Relaxed structures: Zr3Ru4Ga

In Zr3Ru4Ga, one Ga atom in 4 was replaced by Si, In or Sn. All runs used one cell of 32 atoms, in which the atoms and the lattice relaxed.

Zr3Ru4Ga (R-3m), relaxed in r2SCAN+SOC:
{"group": "R-3m", "cell": {"a": 4.522, "c": 22.132}, "sites": [["Ga", "3b", 0, 0, 0.5], ["Ru", "6c", 0, 0, 0.1236], ["Ru", "6c", 0, 0, 0.3755], ["Zr", "3a", 0, 0, 0], ["Zr", "6c", 0, 0, 0.2443]]}

Zr3Ru4Ga (R-3m), relaxed in HSE06:
{"group": "R-3m", "cell": {"a": 4.506, "c": 22.047}, "sites": [["Ga", "3b", 0, 0, 0.5], ["Ru", "6c", 0, 0, 0.1234], ["Ru", "6c", 0, 0, 0.3752], ["Zr", "3a", 0, 0, 0], ["Zr", "6c", 0, 0, 0.2443]]}

Si substituting for Ga in Zr3Ru4Ga (R-3m), 1 in 4, relaxed in r2SCAN:
{"group": "R-3m", "cell": {"a": 9.021, "c": 22.159}, "sites": [["Ga", "9e", 0, 0.5, 0], ["Ru", "6c", 0, 0, 0.1226], ["Ru", "6c", 0, 0, 0.3763], ["Ru", "18h", 0.0011, 0.5005, 0.8754], ["Ru", "18h", 0.0052, 0.5026, 0.6244], ["Si", "3a", 0, 0, 0], ["Zr", "3b", 0, 0, 0.5], ["Zr", "6c", 0, 0, 0.256], ["Zr", "9d", 0, 0.5, 0.5], ["Zr", "18h", 0.0004, 0.5002, 0.2554]]}

Si substituting for Ga in Zr3Ru4Ga (R-3m), 1 in 4, relaxed in PBEsol:
{"group": "R-3m", "cell": {"a": 8.959, "c": 22.006}, "sites": [["Ga", "9d", 0, 0.5, 0.5], ["Ru", "6c", 0, 0, 0.1236], ["Ru", "6c", 0, 0, 0.3773], ["Ru", "18h", 0.0011, 0.5006, 0.3753], ["Ru", "18h", 0.0051, 0.5025, 0.1243], ["Si", "3b", 0, 0, 0.5], ["Zr", "3a", 0, 0, 0], ["Zr", "6c", 0, 0, 0.2443], ["Zr", "9e", 0, 0.5, 0], ["Zr", "18h", 0.0006, 0.5003, 0.7552]]}

Si substituting for Ga in Zr3Ru4Ga (R-3m), 1 in 4, relaxed in r2SCAN+SOC:
{"group": "R-3m", "cell": {"a": 9.022, "c": 22.157}, "sites": [["Ga", "9e", 0, 0.5, 0], ["Ru", "6c", 0, 0, 0.1226], ["Ru", "6c", 0, 0, 0.3763], ["Ru", "18h", 0.0011, 0.5005, 0.8754], ["Ru", "18h", 0.0052, 0.5026, 0.6244], ["Si", "3a", 0, 0, 0], ["Zr", "3b", 0, 0, 0.5], ["Zr", "6c", 0, 0, 0.256], ["Zr", "9d", 0, 0.5, 0.5], ["Zr", "18h", 0.0004, 0.5002, 0.2554]]}

Si substituting for Ga in Zr3Ru4Ga (R-3m), 1 in 4, relaxed in HSE06:
{"group": "R-3m", "cell": {"a": 8.991, "c": 22.064}, "sites": [["Ga", "9d", 0, 0.5, 0.5], ["Ru", "6c", 0, 0, 0.1234], ["Ru", "6c", 0, 0, 0.3771], ["Ru", "18h", 0.0009, 0.5005, 0.3752], ["Ru", "18h", 0.0052, 0.5026, 0.1242], ["Si", "3b", 0, 0, 0.5], ["Zr", "3a", 0, 0, 0], ["Zr", "6c", 0, 0, 0.244], ["Zr", "9e", 0, 0.5, 0], ["Zr", "18h", 0.0003, 0.5001, 0.7554]]}

In substituting for Ga in Zr3Ru4Ga (R-3m), 1 in 4, relaxed in r2SCAN:
{"group": "R-3m", "cell": {"a": 9.078, "c": 22.193}, "sites": [["Ga", "9e", 0, 0.5, 0], ["In", "3a", 0, 0, 0], ["Ru", "6c", 0, 0, 0.1267], ["Ru", "6c", 0, 0, 0.3764], ["Ru", "18h", 0.0008, 0.5004, 0.1246], ["Ru", "18h", 0.0049, 0.5025, 0.3771], ["Zr", "3b", 0, 0, 0.5], ["Zr", "6c", 0, 0, 0.2554], ["Zr", "9d", 0, 0.5, 0.5], ["Zr", "18h", 0.0025, 0.5012, 0.2553]]}

In substituting for Ga in Zr3Ru4Ga (R-3m), 1 in 4, relaxed in PBEsol:
{"group": "R-3m", "cell": {"a": 9.013, "c": 22.039}, "sites": [["Ga", "9e", 0, 0.5, 0], ["In", "3a", 0, 0, 0], ["Ru", "6c", 0, 0, 0.1268], ["Ru", "6c", 0, 0, 0.3764], ["Ru", "18h", 0.0008, 0.5004, 0.1247], ["Ru", "18h", 0.005, 0.5025, 0.3771], ["Zr", "3b", 0, 0, 0.5], ["Zr", "6c", 0, 0, 0.2552], ["Zr", "9d", 0, 0.5, 0.5], ["Zr", "18h", 0.0022, 0.5011, 0.2551]]}

In substituting for Ga in Zr3Ru4Ga (R-3m), 1 in 4, relaxed in r2SCAN+SOC:
{"group": "R-3m", "cell": {"a": 9.08, "c": 22.188}, "sites": [["Ga", "9e", 0, 0.5, 0], ["In", "3a", 0, 0, 0], ["Ru", "6c", 0, 0, 0.1267], ["Ru", "6c", 0, 0, 0.3764], ["Ru", "18h", 0.0008, 0.5004, 0.1246], ["Ru", "18h", 0.0049, 0.5024, 0.3771], ["Zr", "3b", 0, 0, 0.5], ["Zr", "6c", 0, 0, 0.2554], ["Zr", "9d", 0, 0.5, 0.5], ["Zr", "18h", 0.0024, 0.5012, 0.2553]]}

In substituting for Ga in Zr3Ru4Ga (R-3m), 1 in 4, relaxed in HSE06:
{"group": "R-3m", "cell": {"a": 9.046, "c": 22.106}, "sites": [["Ga", "9e", 0, 0.5, 0], ["In", "3a", 0, 0, 0], ["Ru", "6c", 0, 0, 0.1268], ["Ru", "6c", 0, 0, 0.3766], ["Ru", "18h", 0.0007, 0.5004, 0.1249], ["Ru", "18h", 0.0047, 0.5023, 0.3772], ["Zr", "3b", 0, 0, 0.5], ["Zr", "6c", 0, 0, 0.2554], ["Zr", "9d", 0, 0.5, 0.5], ["Zr", "18h", 0.0024, 0.5012, 0.2553]]}

Sn substituting for Ga in Zr3Ru4Ga (R-3m), 1 in 4, relaxed in r2SCAN:
{"group": "R-3m", "cell": {"a": 9.069, "c": 22.246}, "sites": [["Ga", "9d", 0, 0.5, 0.5], ["Ru", "6c", 0, 0, 0.1237], ["Ru", "6c", 0, 0, 0.3741], ["Ru", "18h", 0.0001, 0.5001, 0.6248], ["Ru", "18h", 0.0027, 0.5013, 0.8767], ["Sn", "3b", 0, 0, 0.5], ["Zr", "3a", 0, 0, 0], ["Zr", "6c", 0, 0, 0.2446], ["Zr", "9e", 0, 0.5, 0], ["Zr", "18h", 0.0035, 0.5017, 0.7549]]}

Sn substituting for Ga in Zr3Ru4Ga (R-3m), 1 in 4, relaxed in PBEsol:
{"group": "R-3m", "cell": {"a": 9.006, "c": 22.089}, "sites": [["Ga", "9e", 0, 0.5, 0], ["Ru", "6c", 0, 0, 0.1261], ["Ru", "6c", 0, 0, 0.3763], ["Ru", "18h", 0.0002, 0.5001, 0.1249], ["Ru", "18h", 0.0029, 0.5015, 0.3768], ["Sn", "3a", 0, 0, 0], ["Zr", "3b", 0, 0, 0.5], ["Zr", "6c", 0, 0, 0.2552], ["Zr", "9d", 0, 0.5, 0.5], ["Zr", "18h", 0.0034, 0.5017, 0.2547]]}

Sn substituting for Ga in Zr3Ru4Ga (R-3m), 1 in 4, relaxed in r2SCAN+SOC:
{"group": "R-3m", "cell": {"a": 9.069, "c": 22.244}, "sites": [["Ga", "9d", 0, 0.5, 0.5], ["Ru", "6c", 0, 0, 0.1237], ["Ru", "6c", 0, 0, 0.3741], ["Ru", "18h", 0.0001, 0.5001, 0.6248], ["Ru", "18h", 0.0027, 0.5013, 0.8767], ["Sn", "3b", 0, 0, 0.5], ["Zr", "3a", 0, 0, 0], ["Zr", "6c", 0, 0, 0.2446], ["Zr", "9e", 0, 0.5, 0], ["Zr", "18h", 0.0035, 0.5017, 0.7549]]}

Sn substituting for Ga in Zr3Ru4Ga (R-3m), 1 in 4, relaxed in HSE06:
{"group": "R-3m", "cell": {"a": 9.038, "c": 22.153}, "sites": [["Ga", "9e", 0, 0.5, 0], ["Ru", "6c", 0, 0, 0.1259], ["Ru", "6c", 0, 0, 0.3765], ["Ru", "18h", 0.0001, 0.5, 0.125], ["Ru", "18h", 0.0022, 0.5011, 0.3768], ["Sn", "3a", 0, 0, 0], ["Zr", "3b", 0, 0, 0.5], ["Zr", "6c", 0, 0, 0.2554], ["Zr", "9d", 0, 0.5, 0.5], ["Zr", "18h", 0.0033, 0.5017, 0.2549]]}
